Relaxed point defects in CaSrSe2 (R-3m)

Each is one defect in a periodic cell, named by the atoms that it adds and removes. Nearby atoms may have rearranged, and its site needn't be the most stable one. Unless it was free, the lattice is the bulk crystal's, which may come from another functional.

One Se vacancy (Ca12Se23Sr12, charge +2), relaxed in r2SCAN+rVV10:
47
Lattice="-8.5912 2.4801 -7.0212 -2.1478 -8.6802 -7.0212 -10.739 1.24 7.0212" pbc="T T T"
Sr -10.743 -3.564 -10.66
Se -6.508 -6.211 -8.674
Se -12.867 -2.532 -8.695
Se -8.635 -2.528 -8.673
Ca -17.194 -4.95 -7.041
Ca -10.745 -1.252 -7.036
Ca -13.073 -4.851 -6.89
Ca -8.406 -4.851 -6.875
Se -8.632 -7.42 -5.427
Se -10.744 -3.761 -5.427
Se -12.939 -0.028 -5.401
Se -4.278 -7.445 -5.327
Se -19.359 -3.734 -5.313
Se -15.097 -3.697 -5.313
Se -6.375 -3.679 -5.317
Se -8.589 0.021 -5.327
Sr -10.87 1.167 -3.66
Sr -6.315 1.162 -3.639
Sr -15.016 -6.207 -3.495
Sr -10.742 -6.199 -3.521
Sr -6.446 -6.2 -3.518
Sr -17.205 -2.49 -3.465
Sr -12.892 -2.485 -3.501
Sr -8.594 -2.479 -3.518
Sr -4.269 -2.462 -3.483
Sr -15.043 1.242 -3.501
Se -12.885 -4.954 -1.666
Se -8.599 -4.962 -1.677
Se -15.028 -1.234 -1.671
Se -10.693 -1.183 -1.691
Se -6.48 -1.194 -1.674
Se -2.143 -1.234 -1.651
Se -17.177 2.482 -1.666
Se -12.817 2.494 -1.692
Ca -12.884 -7.436 -0.001
Ca -15.016 -3.704 -0.02
Ca -10.738 -3.732 -0.019
Ca -6.474 -3.735 -0.021
Ca -17.162 0.011 -0.02
Ca -12.861 0.017 -0.039
Ca -4.313 0.004 -0.014
Ca -8.591 -0.212 0.129
Se -12.87 -2.425 1.63
Se -14.982 1.232 1.63
Se -10.695 1.266 1.59
Se -8.605 -2.541 1.708
Sr -10.739 -1.218 3.527

One Se vacancy (Ca12Se23Sr12, charge +1, atomic moments summing to 0.2 μB), relaxed in r2SCAN+rVV10:
47
Lattice="-8.5912 2.4801 -7.0212 -2.1478 -8.6802 -7.0212 -10.739 1.24 7.0212" pbc="T T T"
Sr -10.741 -3.686 -10.57
Se -6.473 -6.202 -8.683
Se -12.879 -2.502 -8.694
Se -8.609 -2.502 -8.684
Ca -17.192 -4.954 -7.032
Ca -12.974 -4.906 -6.971
Ca -8.503 -4.907 -6.964
Ca -10.741 -1.241 -7.032
Se -8.614 -7.426 -5.402
Se -10.741 -3.743 -5.402
Se -6.422 -3.705 -5.35
Se -12.893 -0.001 -5.366
Se -4.291 -7.439 -5.349
Se -19.34 -3.722 -5.343
Se -15.053 -3.713 -5.346
Se -8.59 0.008 -5.35
Sr -10.768 1.226 -3.56
Sr -15.029 -6.203 -3.507
Sr -10.741 -6.199 -3.519
Sr -6.449 -6.2 -3.518
Sr -17.189 -2.482 -3.498
Sr -12.886 -2.48 -3.509
Sr -8.597 -2.481 -3.518
Sr -4.285 -2.472 -3.503
Sr -15.036 1.244 -3.509
Sr -6.417 1.225 -3.548
Se -12.886 -4.955 -1.672
Se -8.594 -4.959 -1.672
Se -15.031 -1.236 -1.672
Se -10.719 -1.212 -1.676
Se -6.461 -1.219 -1.673
Se -2.145 -1.236 -1.665
Se -17.18 2.481 -1.672
Se -12.855 2.487 -1.677
Ca -12.884 -7.436 -0.005
Ca -15.022 -3.712 -0.013
Ca -10.74 -3.727 -0.011
Ca -6.451 -3.722 -0.011
Ca -17.171 0.01 -0.013
Ca -12.885 0.003 -0.012
Ca -4.3 0.002 -0.011
Ca -8.59 -0.099 0.051
Se -10.718 1.254 1.618
Se -12.879 -2.475 1.661
Se -8.596 -2.496 1.675
Se -15.029 1.248 1.661
Sr -10.741 -1.23 3.515

Se in place of one Sr atom (Ca12Se25Sr11, charge +2), relaxed in r2SCAN+rVV10:
48
Lattice="-8.5912 2.4801 -7.0212 -2.1478 -8.6802 -7.0212 -10.739 1.24 7.0212" pbc="T T T"
Sr -10.736 -3.721 -10.535
Se -10.723 -6.194 -8.68
Se -6.434 -6.217 -8.66
Se -12.881 -2.478 -8.652
Se -8.596 -2.464 -8.66
Ca -10.728 -1.171 -7.066
Ca -17.186 -4.957 -7.027
Ca -12.875 -4.96 -7.022
Ca -8.596 -4.964 -7.016
Ca -4.355 -4.938 -6.985
Ca -6.449 -1.319 -6.979
Ca -14.97 -1.205 -6.975
Se -4.304 -7.428 -5.386
Se -19.342 -3.729 -5.371
Se -15.042 -3.7 -5.387
Se -12.858 0.016 -5.352
Se -8.579 -0.019 -5.391
Se -6.456 -3.733 -5.329
Se -10.726 -3.987 -5.156
Se -8.827 -7.295 -5.147
Sr -15.043 -6.189 -3.538
Se -10.736 -6.205 -3.52
Sr -6.431 -6.213 -3.485
Sr -17.203 -2.495 -3.528
Sr -12.881 -2.482 -3.515
Sr -8.594 -2.468 -3.486
Sr -4.291 -2.482 -3.514
Sr -15.031 1.238 -3.514
Sr -6.441 1.24 -3.515
Sr -10.714 1.251 -3.501
Se -12.66 -5.101 -1.871
Se -8.827 -5.1 -1.866
Se -17.189 2.76 -1.882
Se -15.061 -1.259 -1.678
Se -2.128 -1.233 -1.7
Se -10.75 -1.219 -1.638
Se -6.436 -1.239 -1.632
Se -12.872 2.456 -1.637
Ca -12.956 -0.043 -0.059
Ca -4.221 -0.033 -0.05
Ca -12.879 -7.435 -0.013
Ca -10.737 -3.728 -0.009
Ca -8.587 0.005 -0.003
Se -12.888 -2.482 1.624
Se -8.577 -2.5 1.634
Se -15.035 1.236 1.623
Se -10.484 1.385 1.871
Sr -10.734 -1.257 3.481

Se in place of one Sr atom (Ca12Se25Sr11, charge -4), relaxed in r2SCAN+rVV10:
48
Lattice="-8.5912 2.4801 -7.0212 -2.1478 -8.6802 -7.0212 -10.739 1.24 7.0212" pbc="T T T"
Sr -10.725 -3.658 -10.518
Se -6.372 -6.162 -8.805
Se -10.742 -6.15 -8.69
Se -12.891 -2.462 -8.7
Se -8.577 -2.442 -8.706
Ca -4.294 -4.972 -7.018
Ca -21.406 -4.937 -7.016
Ca -17.221 -4.95 -7.031
Ca -12.883 -4.943 -6.99
Ca -8.586 -4.945 -7.008
Ca -10.716 -1.228 -7.001
Ca -6.472 -1.363 -6.886
Se -8.082 -7.405 -5.733
Se -15.024 -3.679 -5.358
Se -10.729 -3.631 -5.428
Se -4.222 -7.442 -5.312
Se -19.328 -3.69 -5.303
Se -6.43 -3.747 -5.286
Se -12.891 0.021 -5.335
Se -8.653 -0.018 -5.235
Se -10.735 -7.369 -3.963
Sr -14.876 -6.18 -3.545
Sr -6.574 -6.202 -3.504
Sr -12.846 -2.53 -3.512
Sr -4.259 -2.47 -3.49
Sr -17.188 -2.429 -3.547
Sr -6.444 1.231 -3.479
Sr -10.786 1.251 -3.455
Sr -15.248 1.589 -3.549
Sr -8.659 -2.548 -3.442
Se -15.117 -1.251 -1.736
Se -2.034 -1.258 -1.705
Se -10.771 -1.235 -1.659
Se -6.422 -1.238 -1.684
Se -12.965 2.53 -1.731
Se -12.934 -4.896 -1.567
Se -8.526 -4.904 -1.553
Se -17.177 2.238 -1.149
Ca -13.094 -0.07 -0.127
Ca -4.105 -0.069 -0.126
Ca -10.741 -3.718 -0.038
Ca -6.443 -3.659 0.015
Ca -8.587 0.31 0.384
Se -11.233 1.255 1.274
Se -8.605 -2.492 1.629
Se -12.88 -2.454 1.685
Se -15.047 1.221 1.771
Sr -10.51 -0.904 3.466

Se in place of one Sr atom (Ca12Se25Sr11, charge -1, atomic moments summing to 0.6 μB), loosely relaxed in r2SCAN+rVV10:
48
Lattice="-8.5912 2.4801 -7.0212 -2.1478 -8.6802 -7.0212 -10.739 1.24 7.0212" pbc="T T T"
Sr -10.722 -3.699 -10.551
Se -10.697 -6.173 -8.728
Se -6.404 -6.189 -8.719
Se -8.56 -2.477 -8.698
Se -12.872 -2.437 -8.736
Ca -12.801 -4.824 -7.067
Ca -8.608 -4.975 -6.981
Ca -17.115 -4.882 -7.017
Ca -4.321 -4.945 -7.003
Ca -6.444 -1.273 -6.987
Ca -10.72 -1.236 -7.008
Se -8.512 -7.455 -5.43
Se -10.721 -3.661 -5.413
Se -4.286 -7.422 -5.337
Se -19.3 -3.698 -5.348
Se -14.971 -3.712 -5.335
Se -6.437 -3.713 -5.346
Se -12.874 0.013 -5.331
Se -8.569 0.009 -5.344
Se -11.779 -7.104 -3.489
Sr -14.904 -6.204 -3.48
Sr -6.523 -6.19 -3.504
Sr -8.628 -2.551 -3.502
Sr -17.148 -2.468 -3.525
Sr -12.809 -2.518 -3.515
Sr -4.285 -2.459 -3.523
Sr -15.035 1.339 -3.527
Sr -10.715 1.255 -3.509
Sr -6.407 1.251 -3.53
Se -2.155 -1.251 -1.651
Se -15.041 -1.225 -1.697
Se -6.418 -1.235 -1.707
Se -8.519 -4.919 -1.591
Se -10.713 -1.209 -1.647
Se -12.844 2.491 -1.645
Se -12.905 -4.862 -1.538
Se -17.096 2.455 -1.506
Ca -12.967 -0.047 -0.064
Ca -12.872 -7.404 -0.013
Ca -10.676 -3.721 -0.023
Ca -6.42 -3.693 0.002
Ca -8.47 0.027 -0.029
Ca -4.278 0.014 -0.003
Se -10.757 1.294 1.363
Se -12.867 -2.45 1.665
Se -8.575 -2.425 1.687
Se -14.986 1.263 1.667
Sr -10.734 -1.238 3.537

Se in place of one Sr atom (Ca12Se25Sr11, charge -3, atomic moments summing to 0.6 μB), relaxed in r2SCAN+rVV10:
48
Lattice="-8.5912 2.4801 -7.0212 -2.1478 -8.6802 -7.0212 -10.739 1.24 7.0212" pbc="T T T"
Sr -10.755 -3.654 -10.527
Se -6.397 -6.152 -8.783
Se -10.759 -6.156 -8.702
Se -12.925 -2.463 -8.723
Se -8.579 -2.415 -8.737
Ca -17.246 -4.918 -7.069
Ca -8.602 -4.898 -7.064
Ca -2.15 -8.633 -6.983
Ca -4.288 -4.961 -7.015
Ca -12.886 -4.925 -7.006
Ca -10.729 -1.235 -7.025
Ca -6.473 -1.343 -6.912
Se -8.241 -7.39 -5.777
Se -15.035 -3.68 -5.367
Se -10.733 -3.652 -5.438
Se -4.301 -7.425 -5.305
Se -19.346 -3.682 -5.308
Se -6.451 -3.747 -5.309
Se -12.88 0.013 -5.347
Se -8.653 -0.014 -5.26
Se -10.345 -7.424 -3.719
Sr -14.945 -6.157 -3.542
Sr -6.68 -6.225 -3.506
Sr -12.837 -2.55 -3.51
Sr -8.663 -2.54 -3.463
Sr -4.281 -2.469 -3.507
Sr -17.182 -2.435 -3.542
Sr -6.454 1.244 -3.494
Sr -10.774 1.252 -3.468
Sr -15.106 1.374 -3.529
Se -15.073 -1.24 -1.701
Se -6.443 -1.229 -1.691
Se -2.069 -1.242 -1.714
Se -12.937 2.51 -1.69
Se -12.942 -4.926 -1.585
Se -10.757 -1.223 -1.647
Se -8.545 -4.864 -1.538
Se -17.261 2.292 -1.213
Ca -12.999 -0.021 -0.058
Ca -4.157 -0.049 -0.12
Ca -10.759 -3.718 -0.029
Ca -6.439 -3.668 0.002
Ca -8.579 0.194 0.268
Se -11.045 1.278 1.418
Se -8.597 -2.483 1.642
Se -12.869 -2.436 1.694
Se -15.05 1.245 1.724
Sr -10.504 -0.932 3.479

Se in place of one Ca atom (Ca11Se25Sr12, charge -4), relaxed in r2SCAN+rVV10:
48
Lattice="-8.5912 2.4801 -7.0212 -2.1478 -8.6802 -7.0212 -10.739 1.24 7.0212" pbc="T T T"
Sr -10.738 -3.916 -10.787
Se -10.729 -6.243 -8.706
Se -12.887 -2.516 -8.716
Se -8.577 -2.519 -8.731
Se -6.417 -6.248 -8.648
Ca -8.571 -4.979 -7.054
Ca -10.682 -1.202 -7.102
Ca -4.07 -5.389 -6.972
Ca -17.202 -5.007 -6.979
Ca -12.865 -4.961 -7.045
Se -12.892 0.039 -5.485
Se -8.714 -7.424 -5.39
Se -6.458 -3.762 -5.382
Se -14.958 -3.692 -5.443
Se -10.7 -3.728 -5.447
Se -8.593 -0.158 -5.319
Se -4.907 -7.506 -5.032
Se -18.742 -3.761 -5.007
Sr -12.834 -2.292 -3.673
Sr -4.316 -2.555 -3.555
Sr -10.701 1.233 -3.583
Sr -6.464 1.216 -3.585
Sr -15.045 -6.214 -3.519
Sr -10.821 -6.237 -3.481
Sr -8.633 -2.536 -3.513
Sr -14.974 1.273 -3.538
Sr -6.642 -6.12 -3.36
Sr -16.95 -2.414 -3.35
Se -12.932 -4.671 -2.23
Se -2.25 -1.305 -1.771
Se -6.48 -1.281 -1.691
Se -10.732 -1.246 -1.673
Se -17.076 2.406 -1.736
Se -8.728 -4.959 -1.589
Se -14.913 -1.186 -1.614
Se -12.869 2.451 -1.598
Ca -6.482 -3.735 -0.015
Ca -8.62 -0.059 -0.008
Ca -17.198 0.019 -0.017
Ca -12.848 -0.038 0.01
Ca -4.289 0 -0.038
Ca -11.018 -4.126 0.059
Se -12.904 -6.18 0.503
Se -10.748 1.212 1.639
Se -8.57 -2.491 1.682
Se -12.86 -2.441 1.7
Se -15.035 1.17 1.66
Sr -10.724 -1.232 3.565

Se in place of one Ca atom (Ca11Se25Sr12, charge -3, atomic moments summing to 0.6 μB), relaxed in r2SCAN+rVV10:
48
Lattice="-8.5912 2.4801 -7.0212 -2.1478 -8.6802 -7.0212 -10.739 1.24 7.0212" pbc="T T T"
Sr -10.723 -3.776 -10.598
Se -10.727 -6.223 -8.707
Se -6.441 -6.24 -8.709
Se -12.909 -2.502 -8.708
Se -8.565 -2.51 -8.714
Ca -10.699 -1.209 -7.081
Ca -4.097 -5.318 -6.958
Ca -17.144 -5.017 -7.035
Ca -12.868 -4.975 -7.048
Ca -8.559 -4.994 -7.047
Se -2.232 -7.671 -6.099
Se -12.894 0.003 -5.454
Se -8.707 -7.447 -5.395
Se -10.717 -3.757 -5.433
Se -6.436 -3.765 -5.391
Se -14.95 -3.719 -5.406
Se -8.587 -0.207 -5.35
Se -4.924 -7.456 -5.2
Se -18.782 -3.671 -5.184
Sr -10.647 1.284 -3.676
Sr -6.515 1.288 -3.678
Sr -4.324 -2.516 -3.56
Sr -12.831 -2.383 -3.617
Sr -15.031 -6.228 -3.5
Sr -10.795 -6.245 -3.494
Sr -8.632 -2.543 -3.529
Sr -14.981 1.246 -3.542
Sr -6.62 -6.132 -3.398
Sr -16.986 -2.424 -3.384
Se -12.892 -4.776 -2.007
Se -2.252 -1.299 -1.753
Se -6.504 -1.262 -1.727
Se -10.733 -1.233 -1.692
Se -17.068 2.42 -1.726
Se -12.833 2.449 -1.666
Se -8.697 -4.959 -1.613
Se -14.922 -1.23 -1.617
Ca -4.369 -0.038 -0.1
Ca -6.485 -3.731 -0.009
Ca -17.178 0.011 -0.023
Ca -12.843 -0.025 -0.012
Ca -8.626 -0.043 -0.027
Ca -10.939 -3.996 0.062
Se -15.024 1.203 1.644
Se -10.75 1.217 1.645
Se -12.866 -2.453 1.687
Se -8.591 -2.481 1.665
Sr -10.724 -1.214 3.578

Sr in place of one Se atom (Ca12Se23Sr13, charge +2), relaxed in r2SCAN+rVV10:
48
Lattice="-8.5912 2.4801 -7.0212 -2.1478 -8.6802 -7.0212 -10.739 1.24 7.0212" pbc="T T T"
Sr -10.76 -3.693 -10.62
Se -6.437 -6.234 -8.66
Se -12.896 -2.489 -8.694
Se -8.619 -2.46 -8.66
Sr -10.704 -6.175 -7.468
Ca -17.263 -4.948 -7.035
Ca -10.748 -1.23 -7.042
Ca -8.596 2.478 -7.014
Ca -13.41 -4.699 -6.945
Ca -8.065 -4.659 -6.899
Se -8.676 -7.394 -5.503
Se -10.744 -3.812 -5.5
Se -4.324 -7.426 -5.391
Se -19.357 -3.734 -5.367
Se -12.912 -0.014 -5.377
Se -8.594 -0.031 -5.392
Se -15.207 -3.648 -5.246
Se -6.247 -3.606 -5.242
Sr -10.752 1.233 -3.607
Sr -6.433 1.21 -3.597
Sr -15.019 -6.203 -3.503
Sr -10.735 -6.198 -3.483
Sr -6.439 -6.198 -3.541
Sr -12.914 -2.481 -3.516
Sr -8.587 -2.476 -3.541
Sr -4.202 -2.426 -3.457
Sr -15.05 1.218 -3.517
Sr -17.274 -2.531 -3.409
Se -12.881 -4.966 -1.698
Se -8.582 -4.954 -1.69
Se -10.745 -1.272 -1.712
Se -15.044 -1.244 -1.674
Se -6.454 -1.244 -1.674
Se -2.108 -1.217 -1.66
Se -17.185 2.488 -1.698
Se -12.919 2.491 -1.714
Ca -12.894 -0.003 -0.05
Ca -10.769 -3.794 -0.013
Ca -14.94 -3.706 -0.009
Ca -6.453 -3.724 -0.017
Ca -4.291 -0.012 -0.021
Ca -17.125 0.074 -0.009
Ca -8.623 -0.578 0.075
Se -10.654 1.289 1.5
Se -12.837 -2.444 1.653
Se -14.98 1.267 1.653
Se -8.615 -2.662 1.774
Sr -10.734 -1.224 3.519

Sr in place of one Se atom (Ca12Se23Sr13, charge +4), loosely relaxed in r2SCAN+rVV10:
48
Lattice="-8.5912 2.4801 -7.0212 -2.1478 -8.6802 -7.0212 -10.739 1.24 7.0212" pbc="T T T"
Ca -10.738 -6.2 -14.035
Sr -10.762 -3.514 -10.739
Se -12.858 -2.556 -8.7
Se -6.546 -6.245 -8.65
Se -8.684 -2.549 -8.649
Sr -10.714 -6.178 -7.425
Ca -17.257 -4.939 -7.035
Ca -10.754 -1.241 -7.048
Ca -13.442 -4.671 -6.867
Ca -8.046 -4.647 -6.81
Se -8.724 -7.374 -5.551
Se -10.75 -3.863 -5.546
Se -12.977 -0.051 -5.433
Se -4.3 -7.435 -5.347
Se -19.395 -3.757 -5.299
Se -8.588 -0.006 -5.347
Se -15.242 -3.638 -5.211
Se -6.212 -3.587 -5.213
Sr -10.902 1.146 -3.752
Sr -6.277 1.118 -3.715
Sr -15.018 -6.196 -3.475
Sr -6.434 -6.19 -3.531
Sr -12.921 -2.483 -3.498
Sr -8.578 -2.476 -3.531
Sr -15.055 1.212 -3.498
Sr -10.741 -6.201 -3.445
Sr -17.284 -2.537 -3.373
Sr -4.178 -2.412 -3.439
Se -12.884 -4.953 -1.683
Se -8.588 -4.958 -1.691
Se -15.039 -1.242 -1.672
Se -10.687 -1.181 -1.735
Se -6.493 -1.18 -1.679
Se -17.175 2.479 -1.684
Se -12.812 2.495 -1.736
Se -2.102 -1.214 -1.64
Ca -12.86 0.016 -0.09
Ca -10.757 -3.793 -0.014
Ca -14.948 -3.687 -0.015
Ca -6.493 -3.748 -0.023
Ca -4.304 -0.012 -0.028
Ca -17.111 0.059 -0.015
Ca -8.616 -0.62 0.153
Se -10.603 1.322 1.438
Se -12.821 -2.375 1.605
Se -14.912 1.245 1.607
Se -8.624 -2.697 1.809
Sr -10.728 -1.227 3.545

Sr in place of one Se atom (Ca12Se23Sr13, charge +3, atomic moments summing to 0.2 μB), loosely relaxed in r2SCAN+rVV10:
48
Lattice="-8.5912 2.4801 -7.0212 -2.1478 -8.6802 -7.0212 -10.739 1.24 7.0212" pbc="T T T"
Sr -10.76 -3.657 -10.66
Se -6.497 -6.235 -8.655
Se -12.878 -2.521 -8.698
Se -8.65 -2.509 -8.656
Sr -10.704 -6.178 -7.411
Ca -17.261 -4.946 -7.036
Ca -10.749 -1.229 -7.049
Ca -13.434 -4.683 -6.915
Ca -8.045 -4.644 -6.856
Se -8.695 -7.386 -5.532
Se -10.745 -3.834 -5.531
Se -4.32 -7.426 -5.384
Se -19.366 -3.74 -5.353
Se -12.922 -0.02 -5.393
Se -8.592 -0.027 -5.384
Se -15.22 -3.64 -5.231
Se -6.226 -3.594 -5.227
Sr -10.782 1.217 -3.653
Sr -6.401 1.192 -3.637
Sr -15.03 -6.199 -3.491
Sr -10.735 -6.197 -3.459
Sr -6.439 -6.194 -3.539
Sr -12.914 -2.475 -3.509
Sr -8.584 -2.478 -3.539
Sr -15.045 1.214 -3.509
Sr -17.278 -2.535 -3.397
Sr -4.186 -2.416 -3.448
Se -12.885 -4.96 -1.699
Se -8.581 -4.954 -1.691
Se -15.044 -1.245 -1.674
Se -10.722 -1.232 -1.72
Se -6.474 -1.213 -1.678
Se -2.102 -1.213 -1.656
Se -17.182 2.482 -1.699
Se -12.872 2.491 -1.721
Ca -12.893 -0.002 -0.06
Ca -10.766 -3.794 -0.015
Ca -14.942 -3.7 -0.012
Ca -6.461 -3.729 -0.018
Ca -4.291 -0.014 -0.027
Ca -0.002 0 0.002
Ca -17.119 0.071 -0.012
Ca -8.624 -0.612 0.105
Se -10.63 1.304 1.457
Se -12.833 -2.432 1.642
Se -14.968 1.265 1.642
Se -8.615 -2.679 1.79
Sr -10.736 -1.235 3.53

Sr in place of one Se atom (Ca12Se23Sr13, charge +1, atomic moments summing to 0.3 μB), loosely relaxed in r2SCAN+rVV10:
48
Lattice="-8.5912 2.4801 -7.0212 -2.1478 -8.6802 -7.0212 -10.739 1.24 7.0212" pbc="T T T"
Sr -10.768 -3.727 -10.497
Se -6.359 -6.24 -8.666
Se -12.923 -2.384 -8.703
Se -8.583 -2.384 -8.67
Sr -10.789 -6.24 -7.435
Ca -17.274 -4.946 -7.024
Ca -13.39 -4.653 -7.048
Ca -8.105 -4.672 -7.008
Ca -10.747 -1.199 -7.038
Se -8.672 -7.401 -5.517
Se -10.744 -3.809 -5.522
Se -4.298 -7.436 -5.376
Se -8.59 -0.003 -5.379
Se -19.378 -3.747 -5.345
Se -15.193 -3.648 -5.275
Se -6.283 -3.626 -5.286
Se -12.876 0.007 -5.335
Sr -15.008 -6.2 -3.528
Sr -10.729 -6.192 -3.474
Sr -6.423 -6.197 -3.543
Sr -12.913 -2.486 -3.529
Sr -8.579 -2.461 -3.541
Sr -4.206 -2.426 -3.496
Sr -15.053 1.22 -3.529
Sr -6.464 1.219 -3.478
Sr -10.703 1.261 -3.494
Sr -17.275 -2.535 -3.426
Se -12.877 -4.974 -1.705
Se -8.578 -4.952 -1.688
Se -10.789 -1.324 -1.69
Se -6.383 -1.314 -1.678
Se -15.051 -1.249 -1.676
Se -2.103 -1.211 -1.677
Se -17.188 2.497 -1.705
Se -12.983 2.48 -1.694
Ca -10.776 -3.807 -0.001
Ca -14.941 -3.722 -0.003
Ca -6.429 -3.711 -0.007
Ca -8.582 -0.596 -0.019
Ca -12.925 -0.021 -0.035
Ca -4.265 -0.024 -0.014
Ca -0.002 0 0.002
Ca -17.137 0.084 -0.004
Se -10.675 1.276 1.505
Se -8.609 -2.657 1.748
Se -12.843 -2.479 1.67
Se -15.011 1.281 1.668
Sr -10.728 -1.213 3.495

Ca in place of one Se atom (Ca13Se23Sr12, charge +2), loosely relaxed in r2SCAN+rVV10:
48
Lattice="-8.5912 2.4801 -7.0212 -2.1478 -8.6802 -7.0212 -10.739 1.24 7.0212" pbc="T T T"
Sr -10.753 -3.726 -10.56
Se -6.392 -6.229 -8.702
Se -12.91 -2.453 -8.736
Se -8.592 -2.422 -8.703
Ca -10.722 -6.187 -7.223
Ca -13.391 -4.699 -7.057
Ca -10.74 -1.209 -7.071
Ca -17.269 -4.95 -7.048
Ca -8.084 -4.668 -7.016
Se -8.69 -7.382 -5.558
Se -10.741 -3.83 -5.555
Se -4.312 -7.432 -5.385
Se -19.367 -3.739 -5.362
Se -12.89 0 -5.388
Se -8.595 -0.016 -5.385
Se -15.179 -3.658 -5.303
Se -6.275 -3.621 -5.3
Sr -6.453 -6.189 -3.58
Sr -12.915 -2.485 -3.555
Sr -8.587 -2.491 -3.579
Sr -15.056 1.22 -3.556
Sr -10.729 1.248 -3.555
Sr -15.011 -6.203 -3.546
Sr -10.731 -6.195 -3.477
Sr -17.247 -2.515 -3.463
Sr -4.206 -2.426 -3.509
Sr -6.457 1.232 -3.538
Se -12.881 -4.97 -1.72
Se -8.582 -4.954 -1.708
Se -10.762 -1.301 -1.748
Se -6.431 -1.271 -1.716
Se -15.039 -1.241 -1.702
Se -2.104 -1.214 -1.698
Se -17.189 2.491 -1.721
Se -12.954 2.492 -1.749
Ca -12.907 -0.011 -0.073
Ca -4.269 -0.014 -0.05
Ca -10.773 -3.796 -0.026
Ca -14.936 -3.712 -0.025
Ca -6.442 -3.716 -0.041
Ca -8.615 -0.564 -0.035
Ca -0.008 -0.004 -0.008
Ca -17.129 0.083 -0.026
Se -10.637 1.299 1.45
Se -12.837 -2.464 1.643
Se -14.997 1.277 1.641
Se -8.611 -2.633 1.72
Sr -10.729 -1.215 3.476

Ca in place of one Se atom (Ca13Se23Sr12, charge +4), relaxed in r2SCAN+rVV10:
48
Lattice="-8.5912 2.4801 -7.0212 -2.1478 -8.6802 -7.0212 -10.739 1.24 7.0212" pbc="T T T"
Sr -10.76 -3.538 -10.71
Se -6.506 -6.244 -8.671
Se -12.868 -2.526 -8.716
Se -8.662 -2.513 -8.672
Ca -10.749 -1.222 -7.064
Ca -10.711 -6.183 -7.006
Ca -17.259 -4.945 -7.033
Ca -13.45 -4.674 -6.95
Ca -8.6 2.476 -7.01
Ca -8.033 -4.637 -6.891
Se -8.71 -7.377 -5.547
Se -10.745 -3.852 -5.546
Se -12.958 -0.04 -5.428
Se -4.303 -7.436 -5.347
Se -19.393 -3.755 -5.309
Se -8.591 -0.007 -5.348
Se -15.222 -3.647 -5.243
Se -6.228 -3.594 -5.238
Sr -6.298 1.133 -3.688
Sr -10.883 1.157 -3.715
Sr -15.017 -6.191 -3.494
Sr -6.439 -6.18 -3.548
Sr -12.933 -2.488 -3.514
Sr -8.572 -2.485 -3.548
Sr -4.183 -2.414 -3.463
Sr -15.065 1.205 -3.514
Sr -10.739 -6.199 -3.384
Sr -17.269 -2.53 -3.407
Se -10.714 -1.221 -1.753
Se -12.858 2.492 -1.755
Se -12.891 -4.956 -1.684
Se -8.581 -4.954 -1.685
Se -15.047 -1.247 -1.683
Se -6.475 -1.199 -1.695
Se -2.099 -1.212 -1.662
Se -17.181 2.476 -1.684
Ca -12.883 0.002 -0.106
Ca -10.765 -3.793 -0.012
Ca -14.946 -3.69 -0.016
Ca -6.476 -3.738 -0.028
Ca -4.285 -0.017 -0.042
Ca -17.113 0.063 -0.017
Ca -8.625 -0.63 0.072
Se -10.611 1.315 1.429
Se -12.825 -2.387 1.609
Se -14.924 1.249 1.609
Se -8.621 -2.678 1.779
Sr -10.724 -1.228 3.528

Ca in place of one Se atom (Ca13Se23Sr12, charge -2), relaxed in r2SCAN+rVV10:
48
Lattice="-8.5912 2.4801 -7.0212 -2.1478 -8.6802 -7.0212 -10.739 1.24 7.0212" pbc="T T T"
Sr -10.774 -3.76 -10.453
Se -6.339 -6.222 -8.695
Se -12.93 -2.381 -8.714
Se -8.567 -2.399 -8.692
Ca -10.746 -6.193 -7.221
Ca -13.344 -4.699 -7.107
Ca -17.265 -4.955 -7.022
Ca -8.131 -4.706 -7.044
Ca -10.743 -1.219 -7.04
Ca -8.6 2.475 -7.011
Se -8.669 -7.399 -5.499
Se -10.744 -3.804 -5.497
Se -4.304 -7.443 -5.375
Se -8.597 -0.002 -5.369
Se -19.381 -3.745 -5.325
Se -15.153 -3.678 -5.307
Se -6.305 -3.642 -5.315
Se -12.868 0.014 -5.335
Sr -6.436 -6.192 -3.553
Sr -8.581 -2.48 -3.555
Sr -15.003 -6.204 -3.542
Sr -10.737 -6.197 -3.472
Sr -17.226 -2.505 -3.471
Sr -12.909 -2.498 -3.547
Sr -4.231 -2.443 -3.514
Sr -15.066 1.232 -3.55
Sr -10.706 1.27 -3.462
Sr -6.481 1.234 -3.433
Se -12.877 -4.972 -1.701
Se -8.583 -4.954 -1.685
Se -10.794 -1.324 -1.707
Se -6.38 -1.322 -1.697
Se -15.04 -1.242 -1.684
Se -2.113 -1.221 -1.689
Se -17.194 2.494 -1.701
Se -13.011 2.476 -1.706
Ca -8.583 -0.52 -0.078
Ca -10.774 -3.787 0.002
Ca -14.943 -3.721 0.002
Ca -6.426 -3.706 -0.006
Ca -12.926 -0.023 -0.029
Ca -4.284 -0.012 -0.023
Ca -17.14 0.079 0.001
Se -10.661 1.276 1.472
Se -8.615 -2.604 1.716
Se -12.852 -2.494 1.679
Se -15.031 1.28 1.678
Sr -10.729 -1.219 3.481
